Relaxed structures: P63/mmc Cd(10-10) on P63/mmc YCuO2(10-10)

7 cells of Cd(10-10) on 3 of YCuO2(10-10), with [1-211] along [1-210]; the film is strained by +3.4% and +0.1% in the plane and −1.4% along its normal. The learned potential PET-MAD placed the film on the substrate, for up to three pairs of terminations. DFT then relaxed up to 6 Å on each side of the interface, with the rest of the substrate held and the rest of the film rigid, and the same atoms of each slab alone.

The interface (Cd70Cu36O72Y36), relaxed in r2SCAN+rVV10:
214
Lattice="-10.5565 0 0 -3.5188 -11.3472 0 0 0 43.2" pbc="T T F"
O -10.553 -10.315 6.638
O -7.034 -10.315 6.638
O -3.515 -10.315 6.638
O -10.561 -6.711 6.641
O -7.042 -6.711 6.641
O -3.523 -6.711 6.641
Cu -10.552 -8.512 6.671
Cu -7.033 -8.512 6.671
Cu -3.514 -8.512 6.671
Y -12.313 -11.166 7.565
Y -8.794 -11.166 7.565
Y -5.275 -11.166 7.565
Y -12.32 -5.856 7.566
Y -8.801 -5.856 7.566
Y -5.283 -5.856 7.566
O -10.558 -4.644 8.537
O -7.04 -4.644 8.537
O -3.521 -4.644 8.537
O -10.552 -1.031 8.538
O -7.033 -1.031 8.538
O -3.514 -1.031 8.538
Cu -10.555 -2.837 8.629
Cu -7.036 -2.837 8.629
Cu -3.517 -2.837 8.629
O -12.314 -10.32 9.599
O -8.796 -10.32 9.599
O -5.277 -10.32 9.599
Cu -12.316 -8.51 9.59
Cu -8.797 -8.51 9.59
Cu -5.278 -8.51 9.59
O -12.317 -6.701 9.6
O -8.798 -6.701 9.6
O -5.279 -6.701 9.6
Y -10.557 -5.634 10.585
Y -7.038 -5.634 10.585
Y -3.52 -5.634 10.585
Y -10.556 -0.038 10.585
Y -7.037 -0.038 10.585
Y -3.518 -0.038 10.585
O -8.797 -4.649 11.604
O -5.278 -4.649 11.604
O -1.759 -4.649 11.604
Cu -8.797 -2.837 11.604
Cu -5.278 -2.837 11.604
Cu -1.759 -2.837 11.604
O -8.797 -1.024 11.604
O -5.278 -1.024 11.604
O -1.759 -1.024 11.604
O -10.556 -10.323 12.62
O -7.038 -10.323 12.62
O -3.519 -10.323 12.62
Cu -10.556 -8.51 12.62
Cu -7.038 -8.51 12.62
Cu -3.519 -8.51 12.62
O -10.556 -6.698 12.62
O -7.038 -6.698 12.62
O -3.519 -6.698 12.62
Y -8.797 -5.674 13.636
Y -5.278 -5.674 13.636
Y -1.759 -5.674 13.636
Y -8.797 0 13.636
Y -5.278 0 13.636
Y -1.759 0 13.636
O -10.556 -4.649 14.652
O -7.038 -4.649 14.652
O -3.519 -4.649 14.652
Cu -10.556 -2.837 14.652
Cu -7.038 -2.837 14.652
Cu -3.519 -2.837 14.652
O -10.557 -1.024 14.652
O -7.038 -1.024 14.652
O -3.519 -1.024 14.652
O -12.316 -10.323 15.668
O -8.797 -10.323 15.668
O -5.278 -10.323 15.668
Cu -12.316 -8.51 15.668
Cu -8.797 -8.51 15.668
Cu -5.278 -8.51 15.668
O -12.316 -6.698 15.668
O -8.797 -6.698 15.668
O -5.278 -6.698 15.668
Y -10.556 -5.674 16.683
Y -7.038 -5.674 16.683
Y -3.519 -5.674 16.683
Y -7.038 0 16.683
Y -3.519 0 16.683
Y 0 0 16.683
O -8.797 -4.649 17.699
O -5.278 -4.649 17.699
O -1.759 -4.649 17.699
Cu -8.797 -2.837 17.699
Cu -5.278 -2.837 17.699
Cu -1.759 -2.837 17.699
O -8.797 -1.024 17.699
O -5.278 -1.024 17.699
O -1.759 -1.024 17.699
O -10.563 -10.322 18.72
O -7.047 -10.316 18.713
O -3.513 -10.322 18.719
Cu -10.556 -8.511 18.73
Cu -7.051 -8.508 18.711
Cu -3.505 -8.514 18.711
O -10.549 -6.701 18.718
O -7.042 -6.7 18.718
O -3.51 -6.706 18.712
Y -8.81 -11.343 19.73
Y -5.281 -11.335 19.716
Y -12.302 -5.68 19.728
Y -8.8 -5.666 19.738
Y -5.275 -5.685 19.716
Y -8.793 -0.008 19.739
O -3.518 -4.643 20.729
Cu -3.519 -2.836 20.748
O -3.518 -1.029 20.732
O -7.024 -4.672 20.785
O -10.552 -4.64 20.776
Cu -7.049 -2.851 20.843
Cu -10.543 -2.822 20.839
O -10.569 -1.001 20.786
O -7.042 -1.032 20.782
O -12.296 -10.286 21.736
O -8.803 -10.327 21.745
O -5.316 -10.301 21.725
Cu -12.271 -8.49 21.718
Cu -8.842 -8.53 21.717
O -12.309 -6.693 21.744
O -8.817 -6.734 21.734
O -5.238 -6.72 21.724
Cu -5.277 -8.51 21.78
Y -3.526 -11.276 22.741
Y -7.03 -5.747 22.739
Y -3.496 -5.591 22.735
Y -3.54 -0.078 22.737
Y -10.563 -5.644 22.793
Y -7.03 -0.023 22.796
Cu -8.796 -2.833 23.393
O -8.742 -4.625 23.533
O -8.851 -1.041 23.543
O -5.302 -4.68 23.627
O -1.746 -4.579 23.57
Cu -5.305 -2.875 23.621
Cu -1.736 -2.793 23.633
O -5.289 -1.088 23.578
O -1.736 -0.986 23.64
Cd -5.278 -8.493 25.034
Cd -10.558 -8.484 25.124
Cd -7.888 -9.947 25.656
Cd -2.668 -7.027 25.668
Cd -5.311 -5.566 25.78
Cd -8.149 -4.194 25.814
Cd -9.404 -1.44 25.837
Cd -1.732 -0.073 25.779
Cd -13.276 -9.915 26.107
Cd -7.842 -7.067 26.114
Cd -2.528 -3.881 26.183
Cd -4.554 -1.731 26.168
Cd -10.493 -11.127 26.452
Cd -10.619 -5.833 26.451
Cd -6.129 -4.106 28.089
Cd -0.909 -1.507 28.091
Cd -6.669 -10.746 28.229
Cd -9.166 -8.954 28.176
Cd -11.951 -8.028 28.177
Cd -3.898 -6.231 28.233
Cd -8.842 -2.875 28.219
Cd -4.072 -9.302 28.831
Cd -6.487 -7.676 28.831
Cd -12.179 -11.016 28.929
Cd -8.951 -5.98 28.937
Cd -11.602 -4.508 28.864
Cd -3.522 -2.797 28.927
Cd -6.033 -1.133 28.863
Cd -8.045 -10.103 30.697
Cd -10.558 -8.482 30.697
Cd -2.515 -6.861 30.697
Cd -5.029 -5.24 30.697
Cd -7.542 -3.619 30.697
Cd -10.055 -1.998 30.697
Cd -2.013 -0.377 30.697
Cd -13.323 -10.103 31.545
Cd -5.28 -8.482 31.545
Cd -7.793 -6.861 31.545
Cd -10.307 -5.24 31.545
Cd -2.264 -3.619 31.545
Cd -4.777 -1.998 31.545
Cd -7.291 -0.377 31.545
Cd -6.787 -10.914 33.364
Cd -9.301 -9.293 33.364
Cd -11.814 -7.672 33.364
Cd -3.771 -6.051 33.364
Cd -6.285 -4.43 33.364
Cd -8.798 -2.809 33.364
Cd -0.755 -1.188 33.364
Cd -12.063 -10.918 34.048
Cd -4.02 -9.297 34.048
Cd -6.534 -7.676 34.048
Cd -9.047 -6.055 34.048
Cd -11.561 -4.434 34.048
Cd -3.518 -2.813 34.048
Cd -6.031 -1.192 34.048
Cd -8.04 -10.11 36.106
Cd -10.553 -8.489 36.106
Cd -2.51 -6.868 36.106
Cd -5.024 -5.247 36.106
Cd -7.537 -3.626 36.106
Cd -10.051 -2.005 36.106
Cd -2.007 -0.384 36.106
Cd -13.319 -10.118 36.66
Cd -5.276 -8.497 36.66
Cd -7.789 -6.876 36.66
Cd -10.303 -5.255 36.66
Cd -2.26 -3.634 36.66
Cd -4.773 -2.013 36.66
Cd -7.286 -0.392 36.66

The strained slab of P63/mmc Cd(10-10) alone (Cd70), relaxed in r2SCAN+rVV10:
70
Lattice="-10.5565 0 0 -3.5188 -11.3472 0 0 0 25.6" pbc="T T F"
Cd -8.513 -10.766 7.292
Cd -11.136 -9.251 7.34
Cd -10.353 -2.72 7.33
Cd -2.334 -1.007 7.282
Cd -3.187 -7.825 7.468
Cd -8.223 -4.749 7.543
Cd -5.758 -6.378 7.629
Cd -13.719 -10.867 7.663
Cd -5.79 -9.333 7.747
Cd -7.603 -0.952 7.732
Cd -8.435 -7.739 7.816
Cd -10.968 -6.035 7.831
Cd -2.506 -3.966 7.799
Cd -4.979 -2.335 7.828
Cd -6.221 -4.38 9.75
Cd -3.709 -5.995 9.782
Cd -8.823 -2.921 9.844
Cd -6.974 -11.179 9.896
Cd -9.556 -9.652 9.927
Cd -12.072 -8.034 9.938
Cd -0.868 -1.38 9.875
Cd -12.242 -11.094 10.484
Cd -4.199 -9.466 10.47
Cd -6.629 -7.791 10.476
Cd -9.111 -6.179 10.467
Cd -11.537 -4.481 10.503
Cd -6.156 -1.313 10.536
Cd -3.554 -2.882 10.554
Cd -8.045 -10.089 12.373
Cd -10.558 -8.469 12.373
Cd -2.515 -6.847 12.373
Cd -5.029 -5.226 12.373
Cd -7.542 -3.605 12.373
Cd -10.056 -1.984 12.373
Cd -2.013 -0.363 12.373
Cd -13.323 -10.089 13.221
Cd -5.28 -8.469 13.221
Cd -7.794 -6.847 13.221
Cd -10.307 -5.226 13.221
Cd -2.264 -3.605 13.221
Cd -4.778 -1.984 13.221
Cd -7.291 -0.363 13.221
Cd -6.787 -10.901 15.04
Cd -9.301 -9.28 15.04
Cd -11.814 -7.659 15.04
Cd -3.771 -6.038 15.04
Cd -6.285 -4.417 15.04
Cd -8.798 -2.796 15.04
Cd -0.755 -1.175 15.04
Cd -12.063 -10.905 15.723
Cd -4.021 -9.284 15.723
Cd -6.534 -7.663 15.723
Cd -9.047 -6.042 15.723
Cd -11.561 -4.421 15.723
Cd -3.518 -2.8 15.723
Cd -6.031 -1.179 15.723
Cd -8.04 -10.097 17.781
Cd -10.553 -8.476 17.781
Cd -2.51 -6.855 17.781
Cd -5.024 -5.234 17.781
Cd -7.537 -3.613 17.781
Cd -10.051 -1.992 17.781
Cd -2.008 -0.371 17.781
Cd -13.319 -10.105 18.336
Cd -5.276 -8.484 18.336
Cd -7.789 -6.863 18.336
Cd -10.303 -5.242 18.336
Cd -2.26 -3.62 18.336
Cd -4.773 -2 18.336
Cd -7.287 -0.379 18.336
